Relaxed surfaces of GeAl5Ti2 (P-4m2)

Miller indices refer to the conventional cell with roughly a = 3.8 Å, c = 8.6 Å. A slab's termination, or an adsorbate's site, needn't be the most stable one. Unless it was free, the lattice is the bulk crystal's, which may come from another functional.

A (112) slab with N added as an adsorbate (Al20Ge4NTi8), relaxed in RPBE with the first 16 atoms held:
33
Lattice="5.4637 0 0 0 10.2251 0 0 0 21.7277" pbc="T T F"
Al 1.379 4.754 5.893
Al 1.412 10.035 6.002
Al 2.8 2.241 6.096
Al 5.442 2.233 6.075
Al 2.703 7.297 6.141
Ge 5.349 7.302 6.178
Ti 4.121 9.769 6.249
Ti 4.104 4.757 6.28
Al 0.006 0.71 8.424
Al 2.728 0.707 8.43
Al 4.117 3.139 8.433
Ti 1.384 3.333 8.4
Ti 1.347 8.389 8.384
Al 0.007 5.839 8.463
Ge 2.724 5.832 8.454
Al 4.084 8.405 8.557
Al 1.357 1.836 10.675
Ge 5.459 4.348 10.723
Ti 4.085 1.855 10.844
Al 2.746 4.39 10.786
Al 1.398 7.082 10.792
Al 2.74 9.51 10.81
Al 5.459 9.538 10.77
Ti 4.134 6.891 10.865
Ti 1.365 0.446 12.974
Ge 2.601 2.83 13.005
Ti 1.163 5.434 13.009
Al 0.039 8.093 13.062
Al 2.68 8.024 13.184
Al 4.121 0.241 13.254
Al 5.402 2.816 13.265
Al 3.836 5.458 13.444
N 5.358 4.542 14.047

A (112) slab with N added as an adsorbate (Al20Ge4NTi8), relaxed in RPBE with the first 16 atoms held:
33
Lattice="5.4637 0 0 0 10.2251 0 0 0 21.7277" pbc="T T F"
Al 1.379 4.754 5.893
Al 1.412 10.035 6.002
Al 2.8 2.241 6.096
Al 5.442 2.233 6.075
Al 2.703 7.297 6.141
Ge 5.349 7.302 6.178
Ti 4.121 9.769 6.249
Ti 4.104 4.757 6.28
Al 0.006 0.71 8.424
Al 2.728 0.707 8.43
Al 4.117 3.139 8.433
Ti 1.384 3.333 8.4
Ti 1.347 8.389 8.384
Al 0.007 5.839 8.463
Ge 2.724 5.832 8.454
Al 4.084 8.405 8.557
Al 1.329 1.816 10.671
Al 2.732 4.401 10.742
Ge 5.455 4.388 10.771
Ti 4.117 6.901 10.834
Al 1.391 7.118 10.805
Al 2.748 9.502 10.763
Al 5.444 9.517 10.84
Ti 4.047 1.843 10.867
Ti 1.372 5.483 12.934
Ge 2.636 3.013 13.017
Ti 1.569 0.438 13.055
Al 5.453 2.947 13.142
Al 0.068 7.889 13.095
Al 4.117 5.456 13.349
Al 2.721 7.921 13.301
Al 4.36 0.251 13.37
N 2.795 9.681 14.055
